Relaxed crystal structures

K3TaSe4 (P-43m), relaxed in PBE:
{"group": "P-43m", "cell": {"a": 8.07}, "sites": [["Ta", "1a", 0, 0, 0], ["K", "3d", 0.5, 0, 0], ["Se", "4e", 0.1732, 0.1732, 0.1732]]}

Li3NbSe4 (P-43m), relaxed in PBE:
{"group": "P-43m", "cell": {"a": 6.305}, "sites": [["Nb", "1a", 0, 0, 0], ["Li", "3d", 0.5, 0, 0], ["Se", "4e", 0.2211, 0.2211, 0.2211]]}

Li3BSe3 (P63/m), relaxed in PBE:
{"group": "P6_3/m", "cell": {"a": 9.387, "c": 4.607}, "sites": [["B", "2c", "1/3", "2/3", 0.25], ["Se", "6h", 0.2875, 0.4367, 0.25], ["Li", "6h", 0.6141, 0.6063, 0.25]]}

Li3SbSe3 (P63), relaxed in PBE:
{"group": "P6_3", "cell": {"a": 10.059, "c": 4.497}, "sites": [["Sb", "2b", "1/3", "2/3", 0.515], ["Se", "6c", 0.2982, 0.4196, 0.2495], ["Li", "6c", 0.6066, 0.6344, 0.2264]]}

Li3BiSe3 (P63), relaxed in PBE:
{"group": "P6_3", "cell": {"a": 10.344, "c": 4.254}, "sites": [["Bi", "2b", "1/3", "2/3", 0.515], ["Se", "6c", 0.3016, 0.4276, 0.1734], ["Li", "6c", 0.5993, 0.639, 0.1485]]}

KLi2BSe3 (P21/m), relaxed in PBE:
{"group": "P2_1/m", "cell": {"a": 9.144, "b": 4.86, "c": 9.397, "beta": 105.95}, "sites": [["K", "2e", 0.8002, 0.25, 0.5503], ["Li", "2e", 0.5076, 0.25, 0.9022], ["Li", "2e", 0.0905, 0.25, 0.0777], ["B", "2e", 0.7933, 0.25, 0.1464], ["Se", "2e", 0.9838, 0.25, 0.3017], ["Se", "2e", 0.5931, 0.25, 0.1913], ["Se", "2e", 0.7992, 0.25, 0.935]]}
